Relaxed point defects in Si (Fd-3m)

Each is one defect in a periodic cell, named by the atoms that it adds and removes. Nearby atoms may have rearranged, and its site needn't be the most stable one. Unless it was free, the lattice is the bulk crystal's, which may come from another functional.

P in place of one Si atom (PSi53, atomic moments summing to 0.2 μB), relaxed in HSE06:
54
Lattice="8.1664 -8.1664 0 8.1664 0 8.1664 0 -8.1664 8.1664" pbc="T T T"
Si 7.466 -6.102 2.001
Si 4.766 -3.4 2.032
Si 2.063 -0.701 2
Si 8.842 -10.2 3.396
Si 6.132 -7.491 3.396
Si 3.409 -4.758 3.402
Si 7.483 -8.85 4.754
Si 4.767 -6.118 4.754
Si 10.211 -6.12 4.754
Si 2.048 -3.4 4.754
Si 7.482 -3.403 4.754
Si 4.763 -0.684 4.754
Si 8.832 -12.932 6.135
Si 6.124 -10.208 6.129
Si 11.565 -10.203 6.126
Si 3.401 -7.501 6.135
Si 8.847 -7.486 6.119
Si 6.13 -4.766 6.126
Si 7.48 -11.566 7.479
Si 4.767 -8.852 7.478
Si 10.207 -8.843 7.48
Si 2.029 -6.136 7.489
Si 7.49 -6.125 7.479
Si 12.93 -6.116 7.479
Si 4.765 -3.401 7.472
Si 10.216 -3.402 7.479
Si 7.499 -0.67 7.489
Si 6.116 -12.918 8.841
Si 3.414 -10.216 8.841
Si 8.844 -10.207 8.846
Si 6.125 -7.488 8.845
Si 11.571 -7.481 8.846
Si 8.852 -4.762 8.846
P 8.846 -15.653 8.869
Si 11.565 -12.934 8.867
Si 14.295 -10.204 8.869
Si 10.206 -11.562 10.204
Si 7.484 -8.848 10.2
Si 12.924 -8.844 10.205
Si 4.77 -6.126 10.204
Si 10.214 -6.119 10.2
Si 7.49 -3.408 10.205
Si 11.563 -15.648 11.561
Si 8.851 -12.935 11.561
Si 14.292 -12.93 11.578
Si 6.122 -10.21 11.568
Si 11.568 -10.207 11.578
Si 8.849 -7.484 11.564
Si 12.931 -11.568 12.928
Si 10.207 -8.843 12.92
Si 7.49 -6.126 12.92
Si 14.297 -15.637 14.302
Si 11.57 -12.929 14.295
Si 8.863 -10.203 14.301

Nb in place of one Si atom (NbSi53, charge +1), loosely relaxed in r2SCAN:
54
Lattice="8.1664 -8.1664 0 8.1664 0 8.1664 0 -8.1664 8.1664" pbc="T T T"
Nb 8.377 -7.951 1.221
Si 7.435 -5.856 2.1
Si 4.766 -3.4 2.062
Si 2.307 -0.736 2.099
Si 8.885 -10.2 3.384
Si 6.134 -7.444 3.385
Si 3.396 -4.77 3.404
Si 7.525 -8.807 4.724
Si 4.719 -6.116 4.801
Si 10.225 -6.11 4.755
Si 2.048 -3.448 4.803
Si 7.473 -3.385 4.767
Si 4.779 -0.693 4.766
Si 6.15 -10.18 6.071
Si 11.568 -10.206 6.12
Si 8.869 -7.464 6.116
Si 6.126 -4.763 6.121
Si 8.825 -13.004 6.193
Si 3.328 -7.503 6.191
Si 7.485 -0.684 7.275
Si 4.799 -8.83 7.45
Si 7.5 -11.53 7.45
Si 10.219 -8.835 7.468
Si 7.498 -6.114 7.468
Si 12.929 -6.115 7.46
Si 4.722 -3.443 7.465
Si 10.22 -3.407 7.459
Si 1.785 -6.375 7.692
Si 11.493 -13.004 8.84
Si 6.079 -12.854 8.782
Si 3.478 -10.254 8.781
Si 8.854 -10.188 8.835
Si 14.305 -10.196 8.787
Si 6.144 -7.478 8.834
Si 11.578 -7.467 8.826
Si 8.867 -4.756 8.826
Si 10.235 -11.534 10.178
Si 7.499 -8.833 10.191
Si 12.963 -8.818 10.162
Si 4.796 -6.099 10.177
Si 10.215 -6.119 10.189
Si 7.513 -3.374 10.161
Si 14.312 -12.891 11.536
Si 11.61 -10.184 11.537
Si 11.657 -15.597 11.613
Si 8.906 -12.84 11.617
Si 6.142 -10.19 11.556
Si 8.856 -7.477 11.554
Si 12.951 -11.548 12.897
Si 10.234 -8.837 12.888
Si 7.494 -6.1 12.888
Si 14.265 -15.607 14.226
Si 8.897 -10.235 14.226
Si 11.592 -12.91 14.265

Nb in place of one Si atom (NbSi53, charge -1, atomic moments summing to 1.4 μB), loosely relaxed in r2SCAN:
54
Lattice="8.1664 -8.1664 0 8.1664 0 8.1664 0 -8.1664 8.1664" pbc="T T T"
Si 4.765 -3.402 2.024
Si 7.385 -6.015 2.147
Si 2.151 -0.787 2.149
Si 8.845 -10.235 3.426
Si 6.099 -7.484 3.425
Si 3.401 -4.764 3.4
Si 7.488 -8.844 4.75
Si 4.749 -6.135 4.766
Si 10.209 -6.124 4.75
Si 2.03 -3.418 4.769
Si 7.5 -3.387 4.766
Si 4.779 -0.667 4.765
Si 8.854 -12.929 6.12
Si 6.127 -10.204 6.12
Si 11.57 -10.207 6.116
Si 3.404 -7.474 6.118
Si 8.848 -7.484 6.118
Si 6.125 -4.762 6.115
Si 2.073 -6.091 7.427
Si 7.447 -0.721 7.415
Si 7.489 -11.571 7.471
Si 4.759 -8.842 7.471
Si 10.21 -8.845 7.476
Si 7.486 -6.122 7.476
Si 12.937 -6.125 7.472
Si 4.762 -3.404 7.47
Si 10.208 -3.397 7.472
Si 6.112 -12.915 8.838
Si 11.575 -12.923 8.809
Si 3.418 -10.221 8.838
Si 8.848 -10.211 8.842
Si 14.281 -10.217 8.808
Si 6.12 -7.485 8.842
Si 11.576 -7.484 8.842
Si 8.848 -4.756 8.842
Nb 8.838 -15.665 8.968
Si 10.216 -11.576 10.189
Si 7.489 -8.842 10.198
Si 12.943 -8.849 10.189
Si 4.754 -6.117 10.189
Si 10.208 -6.125 10.197
Si 7.481 -3.39 10.189
Si 11.597 -15.648 11.59
Si 8.853 -12.902 11.59
Si 14.293 -12.93 11.554
Si 6.128 -10.204 11.566
Si 11.571 -10.204 11.554
Si 8.848 -7.484 11.571
Si 12.932 -11.567 12.914
Si 10.216 -8.848 12.922
Si 7.482 -6.118 12.923
Si 14.29 -15.657 14.282
Si 11.569 -12.931 14.287
Si 8.846 -10.21 14.282

Nb in place of one Si atom (NbSi53, atomic moments summing to 0.8 μB), loosely relaxed in r2SCAN:
54
Lattice="8.1664 -8.1664 0 8.1664 0 8.1664 0 -8.1664 8.1664" pbc="T T T"
Nb 8.531 -7.788 1.155
Si 4.771 -3.393 2.039
Si 7.408 -5.819 2.15
Si 2.32 -0.77 2.153
Si 8.869 -10.21 3.371
Si 6.138 -7.468 3.361
Si 3.403 -4.767 3.4
Si 7.526 -8.813 4.716
Si 4.741 -6.146 4.763
Si 10.223 -6.112 4.768
Si 2.021 -3.437 4.771
Si 7.49 -3.372 4.794
Si 4.789 -0.675 4.792
Si 6.153 -10.178 6.076
Si 11.558 -10.226 6.113
Si 8.86 -7.473 6.118
Si 6.109 -4.775 6.112
Si 8.869 -12.991 6.174
Si 3.344 -7.463 6.171
Si 7.512 -11.54 7.433
Si 4.792 -8.82 7.435
Si 7.417 -0.751 7.378
Si 10.218 -8.843 7.464
Si 7.491 -6.114 7.466
Si 12.936 -6.121 7.463
Si 4.683 -3.484 7.47
Si 10.214 -3.395 7.464
Si 1.849 -6.31 7.636
Si 14.247 -10.258 8.745
Si 11.476 -13.02 8.803
Si 6.094 -12.855 8.782
Si 3.473 -10.232 8.786
Si 8.853 -10.194 8.834
Si 6.137 -7.476 8.834
Si 11.574 -7.475 8.827
Si 8.858 -4.757 8.828
Si 12.959 -8.846 10.139
Si 7.486 -3.379 10.147
Si 10.237 -11.555 10.17
Si 7.496 -8.835 10.195
Si 4.771 -6.099 10.172
Si 10.214 -6.118 10.189
Si 14.312 -12.911 11.535
Si 11.593 -10.182 11.531
Si 11.658 -15.604 11.628
Si 8.906 -12.83 11.636
Si 6.138 -10.192 11.573
Si 8.856 -7.475 11.561
Si 12.952 -11.545 12.889
Si 10.233 -8.833 12.907
Si 7.497 -6.102 12.91
Si 14.305 -15.633 14.272
Si 11.595 -12.905 14.274
Si 8.871 -10.191 14.271

Nb in place of one Si atom (NbSi53, charge +1), relaxed in HSE06:
54
Lattice="8.1664 -8.1664 0 8.1664 0 8.1664 0 -8.1664 8.1664" pbc="T T T"
Nb 8.387 -7.944 1.217
Si 7.436 -5.858 2.098
Si 4.765 -3.401 2.057
Si 2.306 -0.734 2.098
Si 8.875 -10.193 3.382
Si 6.139 -7.453 3.383
Si 3.396 -4.769 3.408
Si 7.519 -8.811 4.732
Si 4.727 -6.124 4.793
Si 10.224 -6.11 4.76
Si 2.041 -3.44 4.794
Si 7.476 -3.387 4.769
Si 4.778 -0.689 4.768
Si 6.148 -10.184 6.083
Si 11.567 -10.209 6.12
Si 8.866 -7.467 6.12
Si 6.123 -4.765 6.121
Si 8.852 -13.009 6.197
Si 3.322 -7.476 6.197
Si 7.484 -0.684 7.282
Si 7.512 -11.539 7.442
Si 4.792 -8.819 7.441
Si 10.217 -8.839 7.469
Si 7.493 -6.116 7.469
Si 12.927 -6.119 7.46
Si 4.728 -3.437 7.469
Si 10.216 -3.408 7.461
Si 1.782 -6.378 7.694
Si 11.486 -13.012 8.807
Si 6.083 -12.855 8.775
Si 3.478 -10.249 8.775
Si 8.858 -10.197 8.837
Si 14.305 -10.195 8.792
Si 6.135 -7.475 8.837
Si 11.575 -7.471 8.83
Si 8.861 -4.76 8.83
Si 10.247 -11.549 10.168
Si 7.5 -8.833 10.186
Si 12.959 -8.823 10.165
Si 4.782 -6.088 10.168
Si 10.214 -6.119 10.192
Si 7.509 -3.375 10.164
Si 14.314 -12.901 11.538
Si 11.599 -10.185 11.539
Si 11.657 -15.592 11.613
Si 8.911 -12.841 11.616
Si 6.142 -10.19 11.558
Si 8.854 -7.478 11.558
Si 12.953 -11.548 12.893
Si 10.24 -8.826 12.897
Si 7.504 -6.093 12.897
Si 14.272 -15.605 14.229
Si 8.899 -10.228 14.229
Si 11.594 -12.907 14.268

Nb in place of one Si atom (NbSi53, atomic moments summing to 0.8 μB), loosely relaxed in HSE06:
54
Lattice="8.1664 -8.1664 0 8.1664 0 8.1664 0 -8.1664 8.1664" pbc="T T T"
Nb 8.557 -7.767 1.142
Si 4.773 -3.388 2.038
Si 7.426 -5.837 2.141
Si 2.303 -0.75 2.15
Si 8.871 -10.216 3.367
Si 6.135 -7.465 3.353
Si 3.404 -4.767 3.387
Si 7.526 -8.813 4.702
Si 4.738 -6.138 4.761
Si 10.224 -6.11 4.764
Si 2.031 -3.443 4.771
Si 7.489 -3.362 4.795
Si 4.797 -0.679 4.79
Si 6.153 -10.177 6.067
Si 11.559 -10.219 6.109
Si 8.859 -7.473 6.113
Si 6.117 -4.774 6.107
Si 8.847 -12.985 6.164
Si 3.35 -7.48 6.162
Si 7.505 -11.535 7.439
Si 4.794 -8.827 7.442
Si 7.435 -0.726 7.407
Si 10.214 -8.844 7.465
Si 7.489 -6.119 7.466
Si 12.94 -6.121 7.465
Si 4.679 -3.489 7.457
Si 10.213 -3.393 7.466
Si 1.862 -6.296 7.618
Si 14.24 -10.264 8.741
Si 11.484 -13.013 8.818
Si 6.097 -12.86 8.788
Si 3.464 -10.228 8.794
Si 8.851 -10.195 8.839
Si 6.136 -7.481 8.839
Si 11.576 -7.477 8.826
Si 8.857 -4.758 8.827
Si 12.959 -8.851 10.138
Si 7.482 -3.379 10.144
Si 10.232 -11.55 10.179
Si 7.497 -8.835 10.197
Si 4.777 -6.105 10.179
Si 10.211 -6.123 10.185
Si 14.31 -12.905 11.539
Si 11.599 -10.185 11.539
Si 11.662 -15.604 11.636
Si 8.902 -12.828 11.642
Si 6.141 -10.192 11.568
Si 8.855 -7.478 11.563
Si 12.947 -11.553 12.896
Si 10.222 -8.845 12.906
Si 7.485 -6.113 12.905
Si 14.301 -15.639 14.28
Si 11.59 -12.909 14.282
Si 8.863 -10.191 14.285

Nb in place of one Si atom (NbSi53, charge -1, atomic moments summing to 1.4 μB), loosely relaxed in HSE06:
54
Lattice="8.1664 -8.1664 0 8.1664 0 8.1664 0 -8.1664 8.1664" pbc="T T T"
Si 4.765 -3.401 2.013
Si 7.393 -6.024 2.134
Si 2.142 -0.778 2.136
Si 8.843 -10.228 3.421
Si 6.104 -7.486 3.419
Si 3.408 -4.758 3.407
Si 7.489 -8.841 4.754
Si 4.751 -6.145 4.765
Si 10.207 -6.126 4.756
Si 2.021 -3.416 4.766
Si 7.51 -3.388 4.764
Si 4.778 -0.657 4.764
Si 8.857 -12.934 6.125
Si 6.127 -10.203 6.122
Si 11.575 -10.212 6.109
Si 3.398 -7.472 6.124
Si 8.848 -7.485 6.126
Si 6.12 -4.757 6.109
Si 2.066 -6.098 7.437
Si 7.454 -0.714 7.425
Si 7.492 -11.57 7.471
Si 10.216 -8.852 7.472
Si 4.761 -8.838 7.471
Si 7.48 -6.116 7.471
Si 12.935 -6.129 7.473
Si 4.763 -3.403 7.479
Si 10.205 -3.4 7.472
Si 6.115 -12.919 8.834
Si 11.571 -12.927 8.806
Si 3.415 -10.218 8.833
Si 8.848 -10.208 8.844
Si 14.286 -10.213 8.808
Si 6.125 -7.485 8.844
Si 11.569 -7.484 8.844
Si 8.848 -4.763 8.844
Nb 8.837 -15.666 8.97
Si 10.216 -11.576 10.186
Si 7.484 -8.848 10.204
Si 12.942 -8.848 10.186
Si 4.754 -6.118 10.186
Si 10.212 -6.12 10.205
Si 7.483 -3.392 10.187
Si 11.59 -15.646 11.586
Si 8.856 -12.909 11.586
Si 14.294 -12.932 11.554
Si 6.122 -10.211 11.573
Si 11.569 -10.203 11.554
Si 8.847 -7.484 11.57
Si 12.932 -11.567 12.914
Si 10.214 -8.846 12.923
Si 7.485 -6.119 12.923
Si 14.295 -15.657 14.288
Si 11.57 -12.931 14.289
Si 8.844 -10.205 14.287

N in place of one Si atom (NSi53, charge -1), loosely relaxed in r2SCAN:
54
Lattice="8.1664 -8.1664 0 8.1664 0 8.1664 0 -8.1664 8.1664" pbc="T T T"
Si 1.904 -0.546 1.718
Si 7.47 -6.084 2.03
Si 4.708 -3.342 2.08
Si 8.849 -10.119 3.326
Si 6.1 -7.395 3.422
Si 3.366 -4.733 3.438
Si 7.466 -8.808 4.727
Si 10.172 -6.1 4.729
Si 4.707 -6.094 4.813
Si 2.002 -3.386 4.798
Si 7.452 -3.34 4.814
Si 4.742 -0.638 4.796
Si 6.148 -10.209 6.103
Si 11.555 -10.194 6.149
Si 8.837 -7.473 6.119
Si 8.817 -13.023 6.237
Si 3.362 -7.498 6.158
Si 6.097 -4.736 6.155
Si 7.452 -11.582 7.511
Si 4.776 -8.861 7.457
Si 10.191 -8.827 7.501
Si 7.475 -6.113 7.484
Si 12.954 -6.09 7.512
Si 4.742 -3.387 7.525
Si 10.227 -3.416 7.456
Si 1.873 -6.435 7.648
Si 7.805 -0.528 7.635
N 0.996 -7.814 8.555
Si 3.375 -10.18 8.823
Si 6.112 -7.484 8.844
Si 8.848 -4.751 8.843
Si 11.47 -13.016 8.87
Si 6.086 -12.885 8.932
Si 8.832 -10.209 8.858
Si 14.375 -10.118 8.861
Si 11.575 -7.469 8.858
Si 10.174 -11.584 10.229
Si 7.471 -8.838 10.213
Si 12.955 -8.809 10.225
Si 4.751 -6.126 10.214
Si 10.204 -6.108 10.213
Si 7.488 -3.391 10.212
Si 11.473 -15.654 11.489
Si 11.579 -10.21 11.541
Si 8.762 -12.892 11.596
Si 14.288 -12.927 11.568
Si 6.094 -10.165 11.605
Si 8.844 -7.479 11.575
Si 12.929 -11.564 12.919
Si 10.222 -8.855 12.903
Si 7.478 -6.118 12.935
Si 11.578 -12.953 14.271
Si 8.868 -10.17 14.319
Si 14.387 -15.63 14.401

N in place of one Si atom (NSi53, atomic moments summing to 0.4 μB), loosely relaxed in r2SCAN:
54
Lattice="8.1664 -8.1664 0 8.1664 0 8.1664 0 -8.1664 8.1664" pbc="T T T"
Si 1.895 -0.531 1.728
Si 4.702 -3.339 2.084
Si 7.358 -5.989 2.157
Si 8.837 -10.127 3.321
Si 3.368 -4.741 3.432
Si 6.071 -7.459 3.45
Si 7.478 -8.826 4.745
Si 10.188 -6.113 4.744
Si 4.708 -6.092 4.815
Si 2.009 -3.381 4.783
Si 7.45 -3.342 4.817
Si 4.741 -0.646 4.784
Si 6.149 -10.219 6.107
Si 11.561 -10.2 6.138
Si 8.839 -7.475 6.125
Si 8.82 -13.021 6.217
Si 3.368 -7.515 6.156
Si 6.103 -4.742 6.154
Si 7.475 -11.577 7.501
Si 4.786 -8.863 7.459
Si 10.2 -8.835 7.489
Si 7.477 -6.115 7.484
Si 12.944 -6.111 7.501
Si 4.748 -3.387 7.514
Si 10.228 -3.426 7.458
Si 1.88 -6.423 7.641
Si 7.791 -0.521 7.636
N 0.941 -7.749 8.6
Si 3.372 -10.177 8.811
Si 6.118 -7.487 8.842
Si 8.85 -4.758 8.842
Si 11.483 -13.014 8.868
Si 6.064 -12.865 8.88
Si 8.837 -10.201 8.854
Si 14.375 -10.126 8.863
Si 11.568 -7.474 8.854
Si 10.188 -11.572 10.209
Si 7.475 -8.839 10.211
Si 12.939 -8.826 10.209
Si 4.762 -6.124 10.207
Si 10.204 -6.113 10.21
Si 7.487 -3.401 10.205
Si 11.487 -15.64 11.487
Si 11.583 -10.218 11.548
Si 8.821 -12.869 11.619
Si 14.292 -12.928 11.565
Si 6.101 -10.169 11.598
Si 8.848 -7.484 11.573
Si 12.936 -11.571 12.918
Si 10.224 -8.86 12.9
Si 7.482 -6.12 12.924
Si 11.585 -12.953 14.272
Si 8.881 -10.173 14.322
Si 14.384 -15.627 14.382

N in place of one Si atom (NSi127, charge +1), relaxed in r2SCAN:
128
Lattice="10.8886 -10.8886 0 10.8886 0 10.8886 0 -10.8886 10.8886" pbc="T T T"
Si 10.388 -9.026 1.861
Si 1.862 -0.501 1.862
Si 7.518 -6.157 2.042
Si 4.732 -3.371 2.042
Si 11.548 -12.871 3.343
Si 8.906 -10.228 3.343
Si 6.129 -7.489 3.399
Si 3.399 -4.759 3.399
Si 7.519 -8.842 4.731
Si 10.204 -6.158 4.73
Si 2.046 -3.37 4.731
Si 4.731 -0.684 4.731
Si 10.203 -11.573 4.765
Si 12.935 -8.843 4.765
Si 4.765 -6.123 4.761
Si 7.485 -3.403 4.761
Si 11.569 -15.654 6.125
Si 8.843 -12.934 6.129
Si 14.287 -12.926 6.123
Si 6.124 -10.208 6.125
Si 11.569 -10.208 6.122
Si 3.399 -7.489 6.129
Si 8.851 -7.49 6.123
Si 6.125 -4.763 6.124
Si 10.209 -14.293 7.483
Si 7.484 -11.568 7.484
Si 12.929 -11.567 7.485
Si 4.735 -8.843 7.514
Si 10.21 -8.848 7.485
Si 15.655 -8.848 7.483
Si 2.045 -6.154 7.514
Si 7.485 -6.123 7.482
Si 12.929 -6.122 7.483
Si 4.765 -3.403 7.482
Si 10.205 -3.374 7.514
Si 7.515 -0.683 7.514
Si 8.845 -15.651 8.847
Si 6.126 -12.932 8.847
Si 11.567 -12.93 8.847
Si 8.847 -10.21 8.847
Si 14.292 -10.206 8.847
Si 11.571 -7.485 8.847
Si 11.546 -18.437 8.91
Si 14.287 -15.655 8.851
Si 17.016 -12.926 8.851
Si 3.34 -10.231 8.909
Si 6.122 -7.49 8.851
Si 8.851 -4.761 8.851
Si 10.207 -17.01 10.205
Si 7.485 -14.293 10.209
Si 12.93 -14.289 10.207
Si 4.767 -11.571 10.205
Si 10.209 -11.568 10.207
Si 15.651 -11.568 10.207
Si 7.488 -8.847 10.208
Si 12.93 -8.847 10.207
Si 18.372 -8.845 10.205
Si 4.735 -6.154 10.201
Si 10.209 -6.127 10.208
Si 15.654 -6.123 10.209
Si 7.515 -3.373 10.201
Si 12.932 -3.405 10.205
Si 1.866 -9.023 10.384
Si 10.382 -0.506 10.382
Si 8.91 -18.437 11.548
Si 3.34 -12.867 11.548
N 11.57 -21.095 11.573
Si 14.232 -18.433 11.592
Si 6.125 -15.652 11.572
Si 11.571 -15.654 11.57
Si 17.013 -15.653 11.573
Si 8.846 -12.931 11.569
Si 14.292 -12.931 11.573
Si 19.793 -12.872 11.592
Si 6.122 -10.206 11.57
Si 11.569 -10.208 11.57
Si 17.016 -10.21 11.57
Si 8.846 -7.485 11.573
Si 14.292 -7.485 11.569
Si 11.567 -4.761 11.57
Si 12.934 -17.009 12.932
Si 10.21 -14.291 12.927
Si 15.653 -14.292 12.93
Si 7.486 -11.567 12.927
Si 12.929 -11.568 12.929
Si 18.371 -11.573 12.933
Si 4.768 -8.842 12.933
Si 10.209 -8.848 12.929
Si 15.652 -8.849 12.927
Si 7.485 -6.124 12.93
Si 12.928 -6.125 12.927
Si 10.204 -3.406 12.933
Si 14.232 -21.076 14.232
Si 11.59 -18.434 14.231
Si 17.015 -18.37 14.298
Si 8.851 -15.657 14.288
Si 14.296 -15.651 14.298
Si 19.731 -15.654 14.298
Si 6.12 -12.926 14.288
Si 11.571 -12.931 14.293
Si 17.011 -12.935 14.298
Si 8.846 -10.206 14.293
Si 14.292 -10.21 14.293
Si 11.567 -7.485 14.293
Si 10.209 -11.568 15.65
Si 12.929 -8.847 15.649
Si 15.654 -17.011 15.655
Si 12.93 -14.292 15.653
Si 18.372 -14.293 15.656
Si 15.653 -11.568 15.653
Si 7.486 -8.847 15.653
Si 10.208 -6.124 15.653
Si 17.015 -21.097 17.013
Si 14.295 -18.371 17.018
Si 19.733 -18.371 17.015
Si 11.569 -15.651 17.013
Si 17.013 -15.652 17.019
Si 8.85 -12.927 17.018
Si 14.294 -12.933 17.015
Si 11.569 -10.208 17.015
Si 18.374 -17.013 18.375
Si 15.653 -14.291 18.375
Si 12.932 -11.57 18.369
Si 10.207 -8.845 18.369
Si 17.012 -18.372 19.735
Si 14.293 -15.653 19.735
Si 19.797 -21.074 19.797
Si 11.592 -12.868 19.797

N in place of one Si atom (NSi53, atomic moments summing to 0.4 μB), loosely relaxed in HSE06:
54
Lattice="8.1664 -8.1664 0 8.1664 0 8.1664 0 -8.1664 8.1664" pbc="T T T"
Si 1.891 -0.529 1.726
Si 4.703 -3.338 2.081
Si 7.351 -5.983 2.165
Si 8.85 -10.131 3.322
Si 3.364 -4.74 3.429
Si 6.065 -7.457 3.455
Si 7.482 -8.829 4.736
Si 10.192 -6.117 4.735
Si 4.704 -6.088 4.817
Si 2.009 -3.384 4.788
Si 7.448 -3.338 4.818
Si 4.742 -0.643 4.789
Si 6.151 -10.219 6.104
Si 11.557 -10.195 6.141
Si 8.838 -7.475 6.119
Si 8.822 -13.025 6.217
Si 3.366 -7.511 6.161
Si 6.107 -4.745 6.158
Si 7.477 -11.579 7.499
Si 4.784 -8.866 7.457
Si 10.195 -8.831 7.491
Si 7.482 -6.118 7.488
Si 12.948 -6.115 7.499
Si 4.746 -3.386 7.51
Si 10.231 -3.423 7.455
Si 1.877 -6.423 7.642
Si 7.791 -0.519 7.638
N 0.943 -7.75 8.595
Si 3.369 -10.175 8.816
Si 6.111 -7.485 8.844
Si 8.848 -4.748 8.844
Si 11.486 -13.017 8.859
Si 6.063 -12.864 8.88
Si 8.839 -10.205 8.857
Si 14.377 -10.129 8.854
Si 11.57 -7.476 8.857
Si 10.193 -11.579 10.208
Si 7.476 -8.836 10.207
Si 12.946 -8.83 10.206
Si 4.756 -6.122 10.21
Si 10.2 -6.114 10.207
Si 7.485 -3.393 10.209
Si 11.49 -15.652 11.485
Si 11.583 -10.217 11.547
Si 8.819 -12.865 11.624
Si 14.293 -12.929 11.564
Si 6.1 -10.164 11.597
Si 8.849 -7.486 11.576
Si 12.936 -11.572 12.916
Si 10.225 -8.861 12.905
Si 7.482 -6.119 12.923
Si 11.585 -12.957 14.271
Si 8.875 -10.172 14.326
Si 14.389 -15.63 14.381

N in place of one Si atom (NSi53, charge -1), loosely relaxed in HSE06:
54
Lattice="8.1664 -8.1664 0 8.1664 0 8.1664 0 -8.1664 8.1664" pbc="T T T"
Si 1.902 -0.542 1.716
Si 7.475 -6.092 2.024
Si 4.704 -3.339 2.079
Si 8.852 -10.119 3.323
Si 6.102 -7.384 3.421
Si 3.365 -4.73 3.441
Si 7.466 -8.806 4.72
Si 10.169 -6.099 4.72
Si 4.706 -6.096 4.814
Si 1.994 -3.385 4.798
Si 7.454 -3.336 4.816
Si 4.741 -0.632 4.797
Si 6.155 -10.21 6.105
Si 11.559 -10.2 6.146
Si 8.836 -7.472 6.117
Si 8.819 -13.027 6.238
Si 3.361 -7.493 6.161
Si 6.094 -4.732 6.155
Si 7.453 -11.589 7.515
Si 4.773 -8.864 7.452
Si 10.195 -8.83 7.496
Si 7.473 -6.11 7.484
Si 12.963 -6.091 7.517
Si 4.741 -3.386 7.532
Si 10.232 -3.416 7.451
Si 1.873 -6.436 7.648
Si 7.805 -0.524 7.636
N 1.003 -7.819 8.546
Si 3.371 -10.176 8.824
Si 6.107 -7.485 8.843
Si 8.849 -4.745 8.843
Si 11.467 -13.019 8.866
Si 6.088 -12.886 8.944
Si 8.833 -10.211 8.859
Si 14.377 -10.115 8.857
Si 11.577 -7.47 8.858
Si 10.171 -11.591 10.23
Si 7.47 -8.837 10.213
Si 12.963 -8.806 10.226
Si 4.748 -6.123 10.214
Si 10.204 -6.106 10.213
Si 7.484 -3.388 10.213
Si 11.474 -15.657 11.487
Si 11.578 -10.208 11.537
Si 8.748 -12.894 11.594
Si 14.286 -12.926 11.571
Si 6.091 -10.163 11.608
Si 8.847 -7.482 11.579
Si 12.927 -11.561 12.92
Si 10.225 -8.858 12.909
Si 7.477 -6.118 12.935
Si 11.581 -12.963 14.271
Si 8.865 -10.169 14.326
Si 14.39 -15.632 14.4

Cr in place of one Si atom (CrSi53, charge +1, atomic moments summing to 2.9 μB), loosely relaxed in HSE06:
54
Lattice="8.1664 -8.1664 0 8.1664 0 8.1664 0 -8.1664 8.1664" pbc="T T T"
Si 4.756 -3.411 2.083
Si 7.309 -5.96 2.16
Si 2.205 -0.858 2.16
Si 8.817 -10.254 3.418
Si 6.077 -7.51 3.419
Si 3.376 -4.789 3.407
Si 7.483 -8.847 4.76
Si 4.731 -6.129 4.797
Si 10.194 -6.14 4.764
Si 2.038 -3.434 4.797
Si 7.471 -3.391 4.795
Si 4.775 -0.694 4.796
Si 8.828 -12.963 6.141
Si 6.116 -10.213 6.105
Si 11.563 -10.22 6.133
Si 3.367 -7.499 6.143
Si 8.837 -7.495 6.125
Si 6.111 -4.77 6.133
Si 7.492 -11.551 7.464
Si 10.199 -8.854 7.482
Si 4.778 -8.839 7.465
Si 1.998 -6.164 7.516
Si 7.478 -6.133 7.482
Si 12.9 -6.147 7.467
Si 4.752 -3.414 7.498
Si 10.187 -3.435 7.467
Si 7.501 -0.668 7.504
Si 6.076 -12.895 8.771
Si 11.548 -12.95 8.824
Si 3.436 -10.257 8.772
Si 8.842 -10.21 8.847
Si 14.288 -10.211 8.823
Si 6.122 -7.49 8.847
Si 11.555 -7.499 8.848
Si 8.834 -4.777 8.848
Cr 8.828 -15.671 9.12
Si 10.213 -11.569 10.189
Si 12.919 -8.865 10.19
Si 7.486 -8.846 10.201
Si 4.761 -6.121 10.189
Si 10.191 -6.142 10.201
Si 7.465 -3.415 10.19
Si 11.598 -15.639 11.583
Si 8.864 -12.902 11.583
Si 14.283 -12.939 11.563
Si 6.133 -10.199 11.573
Si 11.562 -10.214 11.563
Si 8.838 -7.494 11.574
Si 12.923 -11.576 12.913
Si 10.204 -8.855 12.922
Si 7.475 -6.13 12.922
Si 14.305 -15.652 14.304
Si 11.562 -12.939 14.272
Si 8.852 -10.196 14.302

Cr in place of one Si atom (CrSi53, atomic moments summing to 2.4 μB), relaxed in HSE06:
54
Lattice="8.1664 -8.1664 0 8.1664 0 8.1664 0 -8.1664 8.1664" pbc="T T T"
Si 4.764 -3.402 2.044
Si 7.402 -6.031 2.11
Si 2.133 -0.766 2.11
Si 8.836 -10.231 3.416
Si 6.104 -7.493 3.417
Si 3.399 -4.766 3.409
Si 7.49 -8.843 4.755
Si 4.75 -6.13 4.772
Si 10.208 -6.126 4.757
Si 2.036 -3.415 4.774
Si 7.491 -3.39 4.771
Si 4.776 -0.675 4.771
Si 8.84 -12.942 6.126
Si 6.126 -10.205 6.115
Si 11.574 -10.212 6.122
Si 3.389 -7.487 6.127
Si 8.847 -7.484 6.124
Si 6.12 -4.761 6.121
Si 7.493 -11.559 7.467
Si 4.77 -8.839 7.467
Si 10.212 -8.848 7.472
Si 2.028 -6.134 7.47
Si 7.484 -6.12 7.474
Si 12.925 -6.129 7.469
Si 4.763 -3.405 7.483
Si 10.206 -3.41 7.469
Si 7.489 -0.68 7.453
Si 6.107 -12.908 8.813
Si 11.561 -12.938 8.817
Si 3.424 -10.226 8.814
Si 8.848 -10.204 8.843
Si 14.295 -10.203 8.817
Si 6.127 -7.485 8.842
Si 11.568 -7.486 8.842
Si 8.848 -4.765 8.844
Cr 8.835 -15.664 8.985
Si 10.217 -11.57 10.184
Si 7.487 -8.845 10.2
Si 12.939 -8.848 10.185
Si 4.761 -6.117 10.183
Si 10.21 -6.124 10.2
Si 7.481 -3.396 10.184
Si 11.594 -15.637 11.581
Si 8.865 -12.905 11.583
Si 14.29 -12.927 11.551
Si 6.129 -10.203 11.573
Si 11.574 -10.207 11.55
Si 8.848 -7.485 11.566
Si 12.933 -11.566 12.911
Si 10.217 -8.848 12.911
Si 7.483 -6.118 12.91
Si 14.301 -15.642 14.288
Si 11.572 -12.929 14.28
Si 8.861 -10.199 14.287
